Relaxed structures from a DFT study of Mg on Mo's site in free-standing monolayer 2H-MoTe2

They can include metastable forms and reference structures, such as a clean host or a free molecule. Learned potentials proposed many of the starting structures, and made any amorphous part.

A slab (MgMo35Te72, charge +2, net moment 2 μB), relaxed in rev-vdW-DF2:
108
Lattice="21.2289 0 0 -10.6145 18.3848 0 0 0 20" pbc="T T F"
Te -1.761 5.146 8.139
Te 1.789 5.169 8.131
Te -7.035 14.284 8.143
Te -5.235 17.349 8.133
Te 5.211 17.331 8.149
Te 8.644 17.257 8.144
Te 7.101 2.049 8.192
Te 14.153 2.04 8.186
Te 17.711 2.017 8.196
Te 3.573 2.061 8.179
Te 10.625 2.053 8.174
Te 0.054 2.153 8.229
Te 5.324 5.125 8.192
Te 8.858 5.116 8.187
Te 12.393 5.111 8.192
Te 15.929 5.101 8.194
Te -3.547 8.168 8.193
Te -0.001 8.173 8.206
Te 3.547 8.177 8.186
Te 7.091 8.177 8.175
Te 10.622 8.18 8.192
Te 14.148 8.17 8.17
Te -5.312 11.227 8.192
Te -1.773 11.231 8.177
Te 1.755 11.229 8.179
Te 5.291 11.214 8.186
Te 8.844 11.241 8.186
Te 12.382 11.247 8.193
Te 7.001 14.236 8.151
Te -3.533 14.294 8.204
Te -0.01 14.287 8.179
Te 3.505 14.28 8.193
Te 10.604 14.339 8.2
Te -8.703 17.354 8.212
Te -1.756 17.366 8.185
Te 1.743 17.36 8.186
Mo 3.739 0.025 9.999
Mo 10.61 0.023 10
Mo 15.931 3.049 10
Mo 5.33 3.077 10
Mo 8.869 3.067 10
Mo 12.389 3.057 10
Mo -1.811 3.187 10
Mo 1.891 3.221 10
Mo -3.512 6.111 10
Mo 0.01 6.091 10
Mo 3.529 6.132 10
Mo 7.089 6.149 10
Mo 10.623 6.135 10
Mo 14.167 6.144 10
Mo -1.784 9.201 10
Mo 1.781 9.199 10
Mo 5.325 9.176 10
Mo 8.842 9.203 10
Mo 12.403 9.199 10
Mo 15.897 9.178 10
Mo -3.536 12.237 10
Mo -0.011 12.248 10
Mo 3.519 12.234 10
Mo 7.057 12.241 10
Mo -7.075 12.283 10
Mo 10.607 12.277 10
Mo -8.754 15.237 9.999
Mo 8.719 15.202 10
Mo -5.325 15.344 10
Mo -1.755 15.325 10
Mo 1.74 15.314 10
Mo 5.285 15.31 10
Mo 6.898 18.345 10
Mg 10.473 18.267 9.997
Mo -3.532 18.376 10
Mo 3.514 18.377 10
Te 7.101 2.049 11.808
Te 14.153 2.04 11.814
Te 17.711 2.017 11.804
Te 3.573 2.06 11.82
Te 10.625 2.053 11.826
Te 0.055 2.15 11.769
Te 5.324 5.125 11.808
Te 8.858 5.116 11.813
Te 12.393 5.111 11.808
Te 15.929 5.101 11.807
Te -3.547 8.168 11.808
Te -0.001 8.173 11.795
Te 3.547 8.177 11.814
Te 7.091 8.177 11.826
Te 10.621 8.18 11.809
Te 14.148 8.17 11.831
Te -5.312 11.227 11.809
Te -1.773 11.231 11.824
Te 1.755 11.229 11.822
Te 5.291 11.214 11.814
Te 8.844 11.241 11.814
Te 12.381 11.248 11.807
Te 7.001 14.236 11.849
Te -3.533 14.294 11.796
Te -0.011 14.288 11.822
Te 3.505 14.28 11.807
Te 10.604 14.339 11.8
Te -8.705 17.356 11.786
Te -1.757 17.366 11.815
Te 1.742 17.36 11.814
Te -1.761 5.145 11.862
Te 1.789 5.168 11.869
Te -7.036 14.285 11.857
Te -5.236 17.35 11.867
Te 5.211 17.331 11.851
Te 8.646 17.258 11.853

A slab (MgMo35Te72, charge +1, net moment 1 μB), relaxed in rev-vdW-DF2:
108
Lattice="21.2289 0 0 -10.6145 18.3848 0 0 0 20" pbc="T T F"
Te -1.761 5.143 8.148
Te 1.792 5.162 8.147
Te 8.634 17.235 8.12
Te -5.254 17.357 8.148
Te 7.105 2.05 8.192
Te 14.16 2.039 8.191
Te 17.722 2.006 8.216
Te 0.065 2.138 8.214
Te 3.586 2.071 8.177
Te 10.628 2.05 8.179
Te 5.328 5.128 8.192
Te 8.862 5.115 8.19
Te 12.397 5.109 8.193
Te 15.935 5.1 8.192
Te -3.543 8.17 8.192
Te -0.001 8.175 8.202
Te 3.545 8.18 8.186
Te 7.089 8.177 8.18
Te 10.623 8.178 8.192
Te 14.153 8.17 8.18
Te -5.311 11.232 8.191
Te -1.775 11.233 8.182
Te 1.753 11.23 8.181
Te 5.289 11.214 8.185
Te 8.845 11.239 8.191
Te 12.385 11.245 8.192
Te 6.999 14.233 8.154
Te -7.048 14.291 8.152
Te -3.539 14.299 8.202
Te -0.014 14.29 8.181
Te 3.503 14.279 8.196
Te 10.598 14.33 8.208
Te 5.212 17.326 8.151
Te -8.746 17.376 8.217
Te -1.76 17.365 8.186
Te 1.742 17.358 8.186
Mo 3.703 0.042 10
Mo 10.61 0.016 10
Mo 5.339 3.082 10
Mo 8.871 3.068 10
Mo 12.392 3.058 10
Mo 15.935 3.057 10.001
Mo -1.767 3.176 10
Mo 1.893 3.193 10
Mo -3.516 6.118 10.001
Mo 0.007 6.106 10.001
Mo 3.538 6.143 10
Mo 7.093 6.147 10
Mo 10.628 6.135 10
Mo 14.169 6.135 10
Mo -1.779 9.2 10
Mo 1.777 9.199 10
Mo 5.319 9.181 10
Mo 8.846 9.198 10
Mo 12.398 9.198 10
Mo 15.909 9.186 10
Mo -3.539 12.245 10
Mo 3.518 12.232 10.001
Mo 7.049 12.236 10.001
Mo -7.073 12.278 10
Mo -0.011 12.251 10
Mo 10.615 12.266 10.001
Mo 8.719 15.199 10.001
Mo -8.766 15.263 10.001
Mo -5.326 15.34 10
Mo -1.762 15.325 10
Mo 1.738 15.314 10
Mo 5.28 15.306 10.001
Mo 6.911 18.317 10.001
Mg 10.408 18.282 9.999
Mo -3.528 18.378 10
Mo 3.511 18.37 10
Te 7.105 2.05 11.808
Te 14.16 2.039 11.81
Te 17.723 2.006 11.786
Te 0.066 2.135 11.787
Te 3.586 2.071 11.823
Te 10.628 2.05 11.821
Te 5.328 5.128 11.808
Te 8.861 5.115 11.811
Te 12.397 5.109 11.808
Te 15.935 5.1 11.809
Te -3.543 8.17 11.809
Te 0 8.175 11.799
Te 3.545 8.18 11.815
Te 7.089 8.177 11.821
Te 10.623 8.178 11.809
Te 14.153 8.17 11.821
Te -5.311 11.232 11.81
Te -1.775 11.233 11.819
Te 1.753 11.23 11.819
Te 5.288 11.214 11.816
Te 8.845 11.239 11.81
Te 12.385 11.244 11.809
Te 6.999 14.233 11.847
Te -7.048 14.29 11.849
Te -3.538 14.299 11.798
Te -0.014 14.29 11.819
Te 3.503 14.278 11.805
Te 10.598 14.33 11.794
Te 5.212 17.326 11.85
Te -8.747 17.377 11.783
Te -1.76 17.365 11.814
Te 1.742 17.358 11.814
Te -1.76 5.142 11.853
Te 1.792 5.162 11.854
Te 8.635 17.236 11.88
Te -5.254 17.357 11.853

A slab (MgMo35Te72, net moment 4 μB), relaxed in rev-vdW-DF2:
108
Lattice="21.2289 0 0 -10.6145 18.3848 0 0 0 20" pbc="T T F"
Te -1.772 5.155 8.139
Te 1.771 5.154 8.139
Te -8.665 17.315 8.149
Te 3.548 2.036 8.206
Te 7.09 2.045 8.19
Te 10.614 2.049 8.186
Te 14.138 2.045 8.19
Te 17.68 2.038 8.206
Te 5.308 5.115 8.196
Te 8.846 5.116 8.193
Te 12.382 5.116 8.193
Te 15.92 5.115 8.196
Te -3.543 8.175 8.19
Te 0 8.173 8.206
Te 3.543 8.175 8.189
Te 7.081 8.179 8.184
Te 10.614 8.184 8.193
Te 14.147 8.179 8.185
Te -5.295 11.223 8.187
Te -1.763 11.229 8.183
Te 1.763 11.229 8.183
Te 5.295 11.224 8.186
Te 8.844 11.249 8.193
Te 12.385 11.249 8.193
Te -7.021 14.265 8.164
Te -3.515 14.284 8.196
Te 0 14.286 8.184
Te 3.516 14.284 8.196
Te 7.022 14.266 8.163
Te 10.615 14.344 8.216
Te -5.216 17.341 8.152
Te 5.217 17.341 8.151
Te 8.667 17.319 8.152
Te -1.746 17.357 8.184
Te 1.747 17.357 8.184
Te -0.002 2.115 8.258
Mo 10.615 0.007 10
Mo 5.325 3.07 9.999
Mo 8.853 3.067 10
Mo 12.375 3.068 10
Mo 15.902 3.07 10
Mo -1.837 3.206 9.999
Mo 1.835 3.204 9.999
Mo -3.519 6.135 10.001
Mo 0 6.103 10
Mo 3.519 6.134 10
Mo 7.076 6.144 10
Mo 10.614 6.14 10.001
Mo 14.152 6.145 10.001
Mo -1.779 9.198 10.001
Mo 1.779 9.198 10.001
Mo 5.313 9.187 10
Mo 8.84 9.203 10
Mo 12.388 9.203 10.001
Mo 15.916 9.187 10.001
Mo -7.051 12.249 10
Mo -3.525 12.239 10.001
Mo 0 12.247 10.001
Mo 3.525 12.239 10
Mo 7.052 12.25 10
Mo 10.615 12.272 10
Mo -8.739 15.256 9.999
Mo -5.282 15.318 10
Mo -1.75 15.315 10.001
Mo 1.75 15.316 10
Mo 5.284 15.319 9.999
Mo 8.74 15.257 9.998
Mg 10.619 18.152 10
Mo -6.902 18.356 9.998
Mo -3.502 18.375 10
Mo 3.503 18.375 9.999
Mo 6.901 18.358 9.998
Te -0.002 2.115 11.741
Te 3.547 2.035 11.792
Te 7.089 2.045 11.809
Te 10.614 2.049 11.815
Te 14.139 2.045 11.809
Te 17.68 2.036 11.792
Te 5.308 5.114 11.804
Te 8.846 5.115 11.808
Te 12.382 5.115 11.808
Te 15.92 5.115 11.805
Te -3.543 8.175 11.812
Te 0 8.172 11.796
Te 3.543 8.174 11.812
Te 7.081 8.178 11.816
Te 10.614 8.184 11.808
Te 14.147 8.179 11.817
Te -5.295 11.224 11.815
Te -1.763 11.229 11.819
Te 1.764 11.229 11.819
Te 5.296 11.224 11.814
Te 8.844 11.25 11.807
Te 12.384 11.25 11.808
Te -7.022 14.266 11.836
Te -3.516 14.285 11.805
Te 0 14.286 11.817
Te 3.517 14.285 11.804
Te 7.023 14.267 11.835
Te 10.615 14.345 11.782
Te -8.664 17.315 11.848
Te -5.217 17.341 11.847
Te 5.218 17.342 11.847
Te 8.665 17.318 11.845
Te -1.747 17.358 11.816
Te 1.747 17.358 11.816
Te -1.772 5.154 11.861
Te 1.771 5.153 11.861

A slab (MgMo35Te72, charge -1, net moment 3 μB), relaxed in rev-vdW-DF2:
108
Lattice="21.2289 0 0 -10.6145 18.3848 0 0 0 20" pbc="T T F"
Te 3.516 2.031 8.216
Te 7.075 2.038 8.194
Te 10.614 2.043 8.189
Te 14.154 2.038 8.194
Te 17.713 2.031 8.216
Te 0 2.186 8.161
Te 5.303 5.109 8.194
Te 8.843 5.106 8.195
Te 12.385 5.106 8.195
Te 15.926 5.108 8.194
Te -1.781 5.172 8.161
Te 1.781 5.173 8.16
Te -3.54 8.188 8.185
Te 0 8.191 8.197
Te 3.541 8.188 8.186
Te 7.077 8.171 8.19
Te 10.614 8.173 8.195
Te 14.152 8.17 8.189
Te -5.294 11.224 8.186
Te -1.763 11.238 8.184
Te 1.764 11.238 8.185
Te 5.294 11.225 8.186
Te 8.842 11.238 8.194
Te 12.387 11.238 8.194
Te -7.026 14.256 8.16
Te -3.521 14.289 8.197
Te 0 14.293 8.184
Te 3.522 14.289 8.197
Te 7.027 14.256 8.161
Te 10.615 14.323 8.216
Te -8.721 17.29 8.16
Te -5.246 17.341 8.16
Te 5.246 17.341 8.162
Te 8.721 17.291 8.16
Te -1.754 17.357 8.185
Te 1.754 17.357 8.185
Mo 10.614 0 10
Mg 21.225 0 9.997
Mo 5.31 3.066 10
Mo 8.848 3.059 10
Mo 12.382 3.058 10
Mo 15.919 3.065 10
Mo -1.796 3.2 10
Mo 1.796 3.201 10
Mo 0.001 6.146 10.001
Mo 7.073 6.132 10.001
Mo 10.614 6.128 10.001
Mo 14.156 6.133 10
Mo -3.537 6.161 10
Mo 3.538 6.16 10.001
Mo -5.308 9.192 10.001
Mo -1.775 9.209 10.001
Mo 1.775 9.209 10.001
Mo 5.308 9.192 10.001
Mo 8.84 9.193 10.001
Mo 12.389 9.193 10.001
Mo -7.049 12.241 10.001
Mo -3.527 12.243 10
Mo 3.527 12.244 10.001
Mo 7.049 12.241 10.001
Mo 0 12.256 10.001
Mo 10.615 12.252 10.001
Mo -8.74 15.228 9.999
Mo 8.742 15.23 10
Mo -5.293 15.312 10
Mo -1.752 15.317 10
Mo 1.752 15.317 10
Mo 5.293 15.311 10
Mo -6.946 18.341 9.999
Mo 6.947 18.342 10
Mo -3.511 18.367 10
Mo 3.511 18.368 10
Te 3.516 2.031 11.784
Te 7.075 2.037 11.806
Te 10.614 2.042 11.811
Te 14.154 2.038 11.806
Te 17.713 2.031 11.785
Te 0 2.185 11.837
Te 5.303 5.108 11.807
Te 8.843 5.105 11.806
Te 12.385 5.105 11.806
Te 15.926 5.108 11.806
Te -1.781 5.172 11.84
Te 1.781 5.172 11.84
Te -3.541 8.188 11.816
Te 0 8.191 11.804
Te 3.541 8.188 11.816
Te 7.077 8.171 11.812
Te 10.615 8.173 11.807
Te 14.152 8.17 11.812
Te -5.294 11.225 11.815
Te -1.764 11.238 11.817
Te 1.764 11.239 11.817
Te 5.294 11.225 11.816
Te 8.842 11.238 11.808
Te 12.387 11.238 11.807
Te -7.026 14.257 11.84
Te -3.522 14.29 11.803
Te 0 14.293 11.816
Te 3.522 14.29 11.804
Te 7.028 14.257 11.84
Te 10.615 14.324 11.784
Te -8.723 17.292 11.837
Te -5.246 17.341 11.839
Te 5.246 17.342 11.839
Te 8.722 17.292 11.839
Te -1.754 17.357 11.815
Te 1.753 17.357 11.815

A slab (MgMo35Te72, charge -2, net moment 2 μB), relaxed in rev-vdW-DF2:
108
Lattice="21.2289 0 0 -10.6145 18.3848 0 0 0 20" pbc="T T F"
Te -1.772 5.17 8.15
Te 6.996 14.244 8.144
Te -7.022 14.263 8.148
Te 5.223 17.321 8.145
Te 7.088 2.04 8.2
Te 10.622 2.04 8.194
Te 14.167 2.03 8.194
Te 17.745 2.011 8.244
Te 3.558 2.053 8.178
Te 0.019 2.165 8.163
Te 1.787 5.144 8.188
Te 5.312 5.118 8.2
Te 8.853 5.11 8.191
Te 12.395 5.104 8.198
Te 15.936 5.1 8.195
Te -3.536 8.183 8.19
Te 0.004 8.185 8.196
Te 3.537 8.187 8.176
Te 7.079 8.178 8.193
Te 10.618 8.181 8.199
Te 14.157 8.172 8.189
Te -5.295 11.229 8.19
Te -1.767 11.236 8.182
Te 1.756 11.233 8.184
Te 5.286 11.22 8.187
Te 12.386 11.25 8.194
Te 8.841 11.252 8.194
Te -3.523 14.295 8.196
Te -0.008 14.288 8.184
Te 3.506 14.28 8.195
Te 10.615 14.362 8.246
Te -8.732 17.317 8.162
Te 8.695 17.273 8.171
Te -5.267 17.359 8.188
Te -1.756 17.353 8.176
Te 1.747 17.352 8.187
Mo 3.645 0.042 10
Mo 1.86 3.137 10
Mo 5.317 3.069 10
Mo 8.861 3.07 10
Mo 12.395 3.053 10
Mo 15.927 3.061 10
Mo -1.74 3.217 10
Mo -0.014 6.146 10
Mo 7.09 6.138 10
Mo 10.621 6.13 10
Mo 14.166 6.134 10
Mo -3.527 6.151 10
Mo 3.545 6.18 10
Mo -5.306 9.192 10
Mo -1.769 9.209 10
Mo 1.778 9.205 10
Mo 5.296 9.189 10
Mo 8.842 9.207 10
Mo 12.397 9.2 10
Mo -3.522 12.248 10
Mo 3.516 12.239 10
Mo 7.037 12.242 10
Mo -7.051 12.254 10
Mo -0.007 12.251 10
Mo 10.615 12.26 10
Mo 8.676 15.211 10
Mo -8.695 15.267 10
Mo -5.298 15.298 10
Mo -1.753 15.321 10
Mo 1.744 15.31 10
Mo 5.272 15.298 10
Mo 6.901 18.296 10
Mo -3.49 18.364 10
Mo -0.007 18.375 10
Mo 3.507 18.356 10
Mg 10.599 18.378 10.001
Te 7.088 2.04 11.8
Te 10.622 2.04 11.806
Te 14.167 2.03 11.806
Te 17.745 2.011 11.757
Te 3.558 2.053 11.823
Te 0.019 2.165 11.838
Te 1.787 5.145 11.813
Te 5.312 5.118 11.8
Te 8.853 5.11 11.809
Te 12.395 5.104 11.802
Te 15.936 5.1 11.805
Te -3.536 8.183 11.81
Te 0.004 8.185 11.803
Te 3.537 8.187 11.824
Te 7.079 8.178 11.806
Te 10.618 8.181 11.801
Te 14.157 8.172 11.811
Te -5.294 11.229 11.81
Te -1.767 11.236 11.818
Te 1.756 11.233 11.815
Te 5.286 11.22 11.813
Te 12.386 11.25 11.805
Te 8.841 11.252 11.806
Te -3.523 14.294 11.804
Te -0.008 14.288 11.815
Te 3.506 14.28 11.805
Te 10.615 14.361 11.754
Te -8.731 17.316 11.839
Te 8.695 17.273 11.829
Te -5.266 17.359 11.812
Te -1.755 17.353 11.824
Te 1.747 17.351 11.813
Te -1.772 5.17 11.85
Te 6.996 14.244 11.856
Te -7.022 14.263 11.852
Te 5.222 17.321 11.855
